Relaxed crystal structures

GdLuAl4 (F-43m), relaxed in r2SCAN:
{"group": "F-43m", "cell": {"a": 7.799}, "sites": [["Gd", "4a", 0, 0, 0], ["Lu", "4c", 0.25, 0.25, 0.25], ["Al", "16e", 0.6248, 0.6248, 0.6248]]}

GdScAl2 (P4/mmm), relaxed in r2SCAN:
{"group": "P4/mmm", "cell": {"a": 3.525, "c": 6.937}, "sites": [["Gd", "1a", 0, 0, 0], ["Sc", "1b", 0, 0, 0.5], ["Al", "2h", 0.5, 0.5, 0.2797]]}

GdScAl2 (Fm-3m), relaxed in r2SCAN:
{"group": "Fm-3m", "cell": {"a": 7.002}, "sites": [["Gd", "4a", 0, 0, 0], ["Sc", "4b", 0.5, 0.5, 0.5], ["Al", "8c", 0.25, 0.25, 0.25]]}

GdLuAl2 (P4/mmm), relaxed in r2SCAN:
{"group": "P4/mmm", "cell": {"a": 3.56, "c": 7.148}, "sites": [["Gd", "1a", 0, 0, 0], ["Lu", "1b", 0, 0, 0.5], ["Al", "2h", 0.5, 0.5, 0.2659]]}

GdLuSc2Al4 (P4/mmm), relaxed in r2SCAN:
{"group": "P4/mmm", "cell": {"a": 3.458, "c": 13.948}, "sites": [["Gd", "1a", 0, 0, 0], ["Lu", "1b", 0, 0, 0.5], ["Sc", "2g", 0, 0, 0.2572], ["Al", "2h", 0.5, 0.5, 0.1421], ["Al", "2h", 0.5, 0.5, 0.372]]}

GdLu2ScAl4 (P4/mmm), relaxed in r2SCAN:
{"group": "P4/mmm", "cell": {"a": 7.001, "c": 3.499}, "sites": [["Gd", "1a", 0, 0, 0], ["Sc", "1c", 0.5, 0.5, 0], ["Lu", "2f", 0, 0.5, 0], ["Al", "4k", 0.2652, 0.2652, 0.5]]}

GdLuSc2Al4 (Pmmm), relaxed in r2SCAN:
{"group": "Pmmm", "cell": {"a": 6.941, "b": 6.943, "c": 3.463}, "sites": [["Gd", "1a", 0, 0, 0], ["Lu", "1e", 0, 0.5, 0], ["Sc", "1b", 0.5, 0, 0], ["Sc", "1f", 0.5, 0.5, 0], ["Al", "4z", 0.2707, 0.2577, 0.5]]}

Gd2Al (Pnma), relaxed in r2SCAN:
{"group": "Pnma", "cell": {"a": 6.644, "b": 5.272, "c": 9.263}, "sites": [["Gd", "4c", 0.0035, 0.25, 0.7302], ["Gd", "4c", 0.2292, 0.25, 0.0825], ["Al", "4c", 0.2385, 0.25, 0.4131]]}
